Relaxed structures from a DFT study of an O vacancy holding one H in amorphous Ga-Zn oxide (Ga:Zn = 1:1)

They can include metastable forms and reference structures, such as a clean host or a free molecule. Learned potentials proposed many of the starting structures, and made any amorphous part.

A periodic cell (Ga36HO89Zn36, charge +1), relaxed in r2SCAN:
162
Lattice="12.6629 0 0 0 12.6629 0 0 0 12.6629" pbc="T T T"
Ga 1.283 5.188 0.111
O 12.032 12.061 0.088
O 0.961 7 0.238
Zn 2.407 0.521 0.446
O 6.56 1.6 0.392
Ga 3.617 9.943 0.418
Ga 0.584 10.701 0.355
Zn 7.688 12.513 0.412
O 9.256 0.952 0.526
O 3.555 2.089 0.546
O 2.332 11.224 0.566
Ga 12.306 7.909 1.139
Ga 10.874 0.426 1.164
O 11.926 1.948 1.251
O 7.9 3.89 1.263
O 0.435 4.183 1.444
Ga 7.011 6.297 1.447
O 8.881 6.394 1.374
Ga 7.715 9.503 1.517
Ga 9.534 4.608 1.614
O 0.417 9.501 1.738
O 7.068 11.203 1.671
O 4.126 6.481 1.996
O 6.557 8.112 1.963
O 1.539 0.698 2.167
Zn 6.866 2.59 2.202
O 3.8 9.378 2.152
Ga 3.786 2.27 2.358
Ga 0.68 2.404 2.453
O 5.151 3.436 2.547
O 11.607 6.923 2.467
O 9.312 9.209 2.48
Ga 4.893 7.987 2.727
O 10.402 12.187 2.69
O 4.349 0.507 2.847
O 10.547 4.224 3.033
Zn 12.28 5.172 3.048
Zn 9.806 7.347 3.003
Zn 1.887 9.347 2.988
O 2.36 3.099 3.13
Ga 4.63 5.08 3.133
O 6.446 5.674 3.113
Zn 6.114 12.246 3.063
Ga 2.675 12.655 3.423
O 7.261 1.178 3.517
Ga 10.134 10.513 3.496
Zn 9.014 0.39 3.806
H 0.078 12.196 3.968
O 2.573 10.857 4.118
O 12.545 2.5 4.157
O 8.949 6.381 4.37
O 1.406 8.109 4.377
Ga 7.588 5.233 4.527
Zn 4.35 10.215 4.455
O 6.024 10.982 4.519
O 4.855 8.27 4.558
O 8.884 11.27 4.647
Zn 10.201 3.27 4.69
O 8.106 3.494 4.714
O 3.796 5.327 4.717
O 11.435 9.943 4.652
Zn 12.017 0.764 4.823
O 0.66 5.197 4.829
Zn 1.541 3.27 4.935
Zn 2.264 6.463 5.025
O 2.323 0.705 5.072
Ga 6.995 2.099 5.206
Ga 12.473 8.505 5.166
O 10.138 1.292 5.25
Zn 1.194 11.734 5.269
O 11.249 7.188 5.471
Ga 7.503 10.496 5.541
O 5.296 2.545 5.594
O 7.766 8.648 5.698
Ga 6.184 7.674 5.75
Zn 9.314 7.413 5.948
Zn 3.838 1.362 5.981
O 6.606 5.89 5.966
Ga 12.031 5.63 6.084
Zn 4.417 4.249 6.2
O 10.808 4.278 6.287
O 7.597 0.812 6.417
O 2.672 3.121 6.492
O 12.579 12.239 6.536
Zn 11.365 10.691 6.561
Ga 9.418 0.561 6.827
O 2.5 6.999 6.942
O 4.578 12.456 6.921
O 12.605 9.161 6.961
O 7.099 10.922 7.277
O 5.45 8.143 7.381
Zn 3.558 8.455 7.396
O 9.892 11.532 7.38
Ga 6.339 12.59 7.649
Ga 9.798 4.706 7.745
O 9.364 6.542 7.741
O 8.258 3.772 7.799
Zn 6.888 5.08 7.79
O 12.354 6.119 7.858
O 5.054 4.451 7.998
Ga 1.895 3.066 8.131
Zn 0.6 0.208 8.171
O 0.336 2.175 8.3
Ga 12.455 7.933 8.306
Ga 3.799 11.489 8.293
Zn 6.635 9.493 8.495
O 9.708 1.277 8.566
Ga 2.256 6.367 8.639
O 3.278 9.748 8.781
O 6.433 1.337 8.895
Zn 5.185 2.782 8.947
Zn 5.308 6.772 8.921
O 2.417 12.508 8.861
O 1.715 4.666 9.029
Zn 8.1 2.31 9.079
Zn 11.303 2.213 9.234
O 5.443 11.374 9.153
Zn 10.273 11.896 9.227
Ga 9.403 7.508 9.303
O 3.21 2.558 9.379
O 10.692 4.247 9.377
O 1.149 7.573 9.52
O 11.075 8.39 9.464
Zn 12.538 4.964 9.593
O 6.957 6.041 9.601
O 8.169 8.807 9.587
O 12.112 12.345 9.607
O 3.686 6.367 9.787
O 5.651 8.509 9.998
Ga 2.839 0.976 10.229
Ga 4.104 9.26 10.427
Zn 3.418 4.454 10.459
O 8.213 3.479 10.824
O 10.145 10.805 10.799
O 5.198 3.499 10.941
Ga 9.667 4.636 10.905
O 9.398 6.45 10.865
Ga 5.639 11.938 10.874
Zn 6.626 4.773 11.024
Ga 11.375 9.492 10.984
Zn 8.347 10.216 10.997
O 4.464 0.673 11.101
Zn 7.005 7.629 11.063
Ga 12.417 0.416 11.215
O 11.447 1.983 11.19
Zn 1.438 8.053 11.342
O 7.371 11.842 11.288
O 0.49 9.799 11.395
O 1.511 0.917 11.451
O 0.182 4.466 11.454
O 4.633 10.579 11.685
O 3.328 8.401 11.954
Ga 5.05 2.126 12.165
O 3.006 5.048 12.252
O 6.197 6.23 12.427
O 8.008 8.857 12.425
Zn 8.357 2.499 12.509
Ga 11.912 3.232 12.534
Zn 9.465 7.503 12.538
O 11.08 8.459 12.52
O 10.319 4.23 12.606
Zn 4.145 6.517 12.639

A periodic cell (Ga36HO89Zn36, charge +1), relaxed in HSE06:
162
Lattice="12.6629 0 0 0 12.6629 0 0 0 12.6629" pbc="T T T"
Ga 1.28 5.188 0.111
O 12.039 12.063 0.089
O 0.958 6.996 0.231
Ga 0.58 10.695 0.348
Zn 2.415 0.512 0.445
O 6.563 1.595 0.386
Ga 3.608 9.937 0.412
Zn 7.692 12.508 0.405
O 9.273 0.929 0.495
O 3.572 2.076 0.54
O 2.326 11.213 0.553
Ga 12.308 7.904 1.13
Ga 10.879 0.422 1.165
O 11.929 1.944 1.255
O 7.928 3.85 1.269
O 0.437 4.176 1.438
O 8.873 6.381 1.376
Ga 7.008 6.322 1.451
Ga 7.723 9.504 1.52
Ga 9.536 4.602 1.615
O 0.419 9.492 1.723
O 7.081 11.201 1.673
O 4.141 6.48 1.999
O 6.558 8.121 1.97
O 3.797 9.365 2.139
O 1.551 0.696 2.163
Zn 6.854 2.585 2.198
Ga 3.787 2.268 2.348
Ga 0.684 2.39 2.455
O 5.143 3.438 2.543
O 11.608 6.917 2.451
O 9.314 9.211 2.483
Ga 4.893 7.99 2.723
O 10.396 12.183 2.684
O 4.349 0.509 2.838
O 10.538 4.23 3.041
Zn 12.276 5.165 3.042
Zn 9.813 7.342 2.999
Zn 1.877 9.346 2.989
O 2.362 3.09 3.115
Ga 4.635 5.079 3.133
O 6.451 5.664 3.101
Zn 6.123 12.25 3.064
Ga 2.683 12.654 3.417
O 7.272 1.181 3.522
Ga 10.134 10.515 3.495
Zn 9.024 0.385 3.824
H 0.073 12.207 3.961
O 2.58 10.858 4.101
O 12.564 2.503 4.154
O 8.934 6.398 4.369
O 1.394 8.118 4.386
Zn 4.356 10.212 4.439
Ga 7.582 5.246 4.525
O 4.864 8.275 4.548
O 6.021 10.994 4.527
O 11.438 9.948 4.646
O 8.882 11.26 4.646
Zn 10.171 3.29 4.706
O 8.089 3.509 4.727
O 3.793 5.325 4.71
O 0.653 5.207 4.834
Zn 12.028 0.79 4.855
Zn 1.552 3.291 4.921
Zn 2.259 6.467 5.034
O 2.335 0.691 5.063
Ga 6.994 2.099 5.203
Ga 12.463 8.51 5.174
O 10.136 1.302 5.262
Zn 1.195 11.738 5.251
O 11.242 7.194 5.469
Ga 7.497 10.503 5.544
O 5.296 2.535 5.579
O 7.751 8.658 5.714
Ga 6.176 7.684 5.757
Zn 3.84 1.353 5.98
O 6.609 5.907 5.962
Zn 9.3 7.411 5.955
Ga 12.024 5.641 6.082
Zn 4.413 4.231 6.193
O 10.803 4.294 6.293
O 7.601 0.822 6.419
O 2.667 3.111 6.492
O 12.597 12.238 6.537
Zn 11.369 10.705 6.55
Ga 9.417 0.569 6.836
O 2.495 7.007 6.948
O 4.581 12.459 6.938
O 12.587 9.156 6.966
O 7.098 10.933 7.278
O 5.434 8.147 7.379
Zn 3.544 8.464 7.411
O 9.9 11.547 7.38
Ga 6.342 12.597 7.647
O 8.27 3.784 7.814
Ga 9.806 4.714 7.758
Zn 6.891 5.077 7.784
O 9.366 6.544 7.751
O 12.35 6.125 7.851
O 5.066 4.44 7.985
Ga 1.893 3.063 8.128
Zn 0.604 0.203 8.18
O 0.34 2.171 8.297
Ga 12.444 7.932 8.307
Ga 3.806 11.5 8.307
Zn 6.633 9.488 8.488
O 9.711 1.283 8.568
Ga 2.237 6.36 8.63
O 3.279 9.763 8.788
O 6.438 1.341 8.886
Zn 5.297 6.773 8.926
O 2.428 12.518 8.866
Zn 5.18 2.783 8.955
O 1.698 4.662 9.01
Zn 8.105 2.313 9.079
Zn 11.312 2.204 9.243
O 5.443 11.368 9.16
Zn 10.279 11.902 9.23
Ga 9.397 7.503 9.311
O 3.201 2.566 9.385
O 10.694 4.252 9.385
O 1.14 7.568 9.513
O 11.069 8.374 9.471
Zn 12.536 4.965 9.599
O 6.941 6.039 9.599
O 8.161 8.799 9.59
O 12.108 12.373 9.619
O 3.67 6.351 9.766
O 5.64 8.507 9.998
Ga 2.843 0.984 10.231
Ga 4.108 9.277 10.428
Zn 3.415 4.455 10.458
O 8.223 3.48 10.832
O 10.146 10.786 10.784
O 5.2 3.498 10.945
Ga 9.674 4.632 10.912
O 9.383 6.441 10.866
Ga 5.637 11.932 10.875
Zn 6.634 4.769 11.025
Ga 11.368 9.477 10.986
Zn 8.351 10.205 11.006
O 4.473 0.674 11.088
Zn 6.998 7.627 11.054
Ga 12.426 0.427 11.227
O 11.469 1.994 11.2
Zn 1.438 8.054 11.335
O 7.362 11.825 11.291
O 0.476 9.792 11.395
O 1.522 0.909 11.452
O 0.182 4.471 11.461
O 4.629 10.583 11.69
O 3.326 8.41 11.941
Ga 5.059 2.119 12.158
O 2.998 5.051 12.25
O 6.201 6.23 12.435
O 8.009 8.849 12.434
Zn 8.367 2.486 12.514
Ga 11.919 3.238 12.546
Zn 9.462 7.492 12.54
O 11.078 8.445 12.517
O 10.329 4.239 12.611
Zn 4.148 6.505 12.647
